Relaxed point defects in BAs (F-43m)

Each is one defect in a periodic cell, named by the atoms that it adds and removes. Nearby atoms may have rearranged, and its site needn't be the most stable one. Unless it was free, the lattice is the bulk crystal's, which may come from another functional.

One interstitial H atom (As27B27H, charge +1), loosely relaxed in r2SCAN+rVV10:
55
Lattice="-7.1619 0 7.1619 0 7.1619 7.1619 -7.1619 7.1619 0" pbc="T T T"
B -2.405 0.013 2.411
B -4.749 2.386 2.375
B -0.014 2.387 2.382
B -7.102 4.753 2.394
As -3.567 3.582 3.569
As -5.949 5.971 3.583
As -8.351 8.355 3.582
B -7.116 2.429 4.722
B -4.762 0.01 4.759
B -2.386 2.388 4.775
B -9.545 4.776 4.771
B -4.747 4.778 4.773
B -7.157 7.157 4.772
As -5.953 3.594 5.953
As -8.351 5.967 5.958
As -3.563 5.976 5.967
As -10.738 8.352 5.958
As -5.961 8.351 5.956
As -8.347 10.734 5.964
B -7.054 0.105 7.005
B -4.792 2.365 7.146
B -9.532 2.394 7.15
B -11.924 4.775 7.155
B -7.155 4.775 7.153
H -0.991 6.715 7.179
B -9.545 7.159 7.155
B -4.769 7.158 7.156
B -7.155 9.54 7.156
B -9.588 11.875 7.166
As -8.35 3.587 8.342
As -10.735 5.966 8.342
As -5.964 5.965 8.342
As -8.35 8.349 8.342
As -3.567 8.351 8.328
As -5.947 10.728 8.33
As -13.135 8.359 8.36
As -10.779 10.7 8.354
As -8.491 12.962 8.515
B -9.543 4.776 9.543
B -4.784 4.766 9.545
B -11.934 7.15 9.537
B -7.154 7.161 9.538
B -9.549 9.534 9.538
As -8.347 5.969 10.725
As -10.745 8.35 10.729
As -5.95 8.356 10.712
As -13.136 10.734 10.734
As -8.365 10.745 10.722
As -10.755 13.118 10.741
B -7.167 4.773 11.927
B -9.532 7.167 11.92
B -11.934 9.546 11.929
As -8.348 8.441 13.032
As -10.739 10.741 13.115
As -13.097 13.112 13.081

One interstitial H atom (As27B27H, charge -1), loosely relaxed in r2SCAN+rVV10:
55
Lattice="-7.1619 0 7.1619 0 7.1619 7.1619 -7.1619 7.1619 0" pbc="T T T"
B -6.832 6.834 0.344
H -6.154 6.153 1.094
As -3.602 3.6 3.555
As -5.989 5.986 3.554
As -8.369 8.367 3.558
B -2.405 2.403 4.756
B -4.8 4.796 4.76
B -7.176 7.173 4.763
As -5.993 3.593 5.941
As -8.372 5.981 5.949
As -3.597 5.99 5.941
As -5.984 8.37 5.949
As -10.762 8.374 5.951
As -8.377 10.761 5.951
B -7.177 4.787 7.149
B -4.79 7.175 7.149
B -4.789 2.426 7.151
B -2.428 4.788 7.151
B -9.563 7.178 7.15
B -7.181 9.561 7.15
As -8.373 3.586 8.328
As -10.761 5.986 8.331
As -5.985 5.982 8.339
As -8.373 8.37 8.341
As -3.589 8.372 8.328
As -10.761 10.761 8.338
As -5.99 10.759 8.33
As -13.089 8.416 8.376
As -8.419 13.09 8.377
B -7.171 2.413 9.538
B -9.563 4.793 9.527
B -4.793 4.79 9.544
B -7.179 7.176 9.541
B -2.416 7.17 9.539
B -9.567 9.563 9.546
B -4.795 9.561 9.526
B -11.922 7.201 9.564
B -7.208 11.918 9.564
As -8.38 5.987 10.728
As -10.737 8.366 10.744
As -5.99 8.378 10.728
As -8.371 10.734 10.743
As -13.148 10.757 10.734
As -10.76 13.146 10.733
B -7.18 4.795 11.917
B -9.555 7.199 11.936
B -4.795 7.178 11.916
B -11.945 9.561 11.927
B -7.203 9.55 11.936
B -9.564 11.942 11.926
As -8.322 8.316 13.142
As -10.739 10.738 13.114
As -13.108 13.108 13.077
B -9.541 9.538 14.282
B -11.919 11.916 14.274

One interstitial H atom (As64B64H, atomic moments summing to 0.6 μB), relaxed in r2SCAN+rVV10:
129
Lattice="-9.5492 0 9.5492 0 9.5492 9.5492 -9.5492 9.5492 0" pbc="T T T"
B -9.549 7.103 2.447
As -3.578 3.582 3.578
As -5.968 5.972 3.578
As -8.364 8.359 3.579
As -10.741 10.736 3.578
B -7.154 2.392 4.762
B -2.384 2.385 4.771
B -4.771 4.777 4.77
B -7.163 7.163 4.77
B -9.553 9.545 4.776
B -4.775 9.546 4.775
B -7.166 11.931 4.775
B -9.551 14.321 4.775
As -5.963 3.587 5.963
As -8.356 5.97 5.965
As -3.578 5.972 5.969
As -10.747 8.354 5.971
As -5.969 8.355 5.97
As -13.129 10.743 5.965
As -8.359 10.741 5.97
As -10.744 13.131 5.97
B -7.131 0.006 7.13
B -9.542 2.418 7.128
B -4.764 2.392 7.154
B -7.155 4.782 7.155
B -9.55 7.158 7.161
B -4.769 7.164 7.165
B -11.939 9.547 7.161
B -7.163 9.546 7.163
B -9.551 11.934 7.163
B -4.776 11.931 7.165
B -11.933 14.328 7.164
B -7.166 14.321 7.165
As -8.348 3.595 8.347
As -15.506 10.753 8.346
As -10.744 5.968 8.355
As -5.965 5.969 8.356
As -13.132 8.357 8.356
As -8.356 8.354 8.355
As -3.576 8.36 8.367
As -10.745 10.743 8.355
As -5.97 10.741 8.359
As -13.13 13.134 8.356
As -8.358 13.131 8.359
As -10.741 15.526 8.366
B -9.343 0.2 9.34
B -11.922 2.381 9.547
B -7.135 2.413 9.543
B -9.547 4.775 9.545
B -16.715 7.174 9.548
B -11.938 7.16 9.548
B -7.161 7.158 9.549
B -9.549 9.547 9.549
B -14.323 9.551 9.545
B -11.938 11.935 9.549
B -14.342 14.302 9.55
B -4.776 14.321 9.549
B -4.777 9.544 9.553
B -7.164 11.934 9.551
B -9.553 14.321 9.553
B -11.999 16.649 9.555
H -10.066 18.601 10.014
As -10.741 3.584 10.74
As -13.131 5.969 10.742
As -8.356 5.968 10.742
As -15.515 8.359 10.741
As -10.744 8.356 10.743
As -5.971 8.353 10.747
As -13.132 10.744 10.742
As -8.356 10.743 10.745
As -3.576 10.736 10.739
As -17.86 10.788 10.727
As -15.517 13.133 10.739
As -10.747 13.128 10.747
As -5.97 13.13 10.744
As -8.365 15.525 10.739
As -13.174 15.473 10.752
As -11.031 17.623 11.033
B -9.551 2.38 11.923
B -11.935 4.773 11.934
B -7.168 4.766 11.936
B -14.322 7.162 11.934
B -9.549 7.16 11.936
B -16.716 9.546 11.924
B -11.937 9.548 11.936
B -7.161 9.547 11.938
B -14.332 11.93 11.936
B -9.549 11.935 11.938
B -4.77 11.933 11.932
B -11.946 14.304 11.947
B -7.164 14.328 11.932
B -14.342 16.698 11.947
B -11.999 19.094 11.999
As -10.742 5.969 13.13
As -13.13 8.357 13.13
As -8.356 8.357 13.131
As -15.524 10.738 13.13
As -10.744 10.745 13.131
As -5.964 10.743 13.129
As -17.911 13.124 13.13
As -13.14 13.116 13.139
As -8.356 13.134 13.129
As -15.534 15.51 13.139
As -10.749 15.476 13.172
As -13.174 17.898 13.174
B -11.934 7.162 14.323
B -7.167 7.161 14.33
B -9.546 9.552 14.321
B -11.937 11.931 14.33
B -14.331 14.317 14.329
B -9.549 14.305 14.34
B -11.947 16.699 14.341
B -14.343 19.094 14.343
As -10.74 8.36 15.515
As -13.131 10.738 15.524
As -8.346 10.753 15.503
As -15.523 13.126 15.522
As -10.741 13.135 15.513
As -17.911 15.519 15.524
As -13.141 15.511 15.532
As -15.516 17.911 15.514
B -9.549 7.174 16.715
B -11.922 9.548 16.716
B -11.937 14.317 16.714
B -14.331 16.71 16.715
As -10.723 10.795 17.853
As -13.13 13.125 17.909
As -15.524 15.519 17.909
As -17.854 17.926 17.853
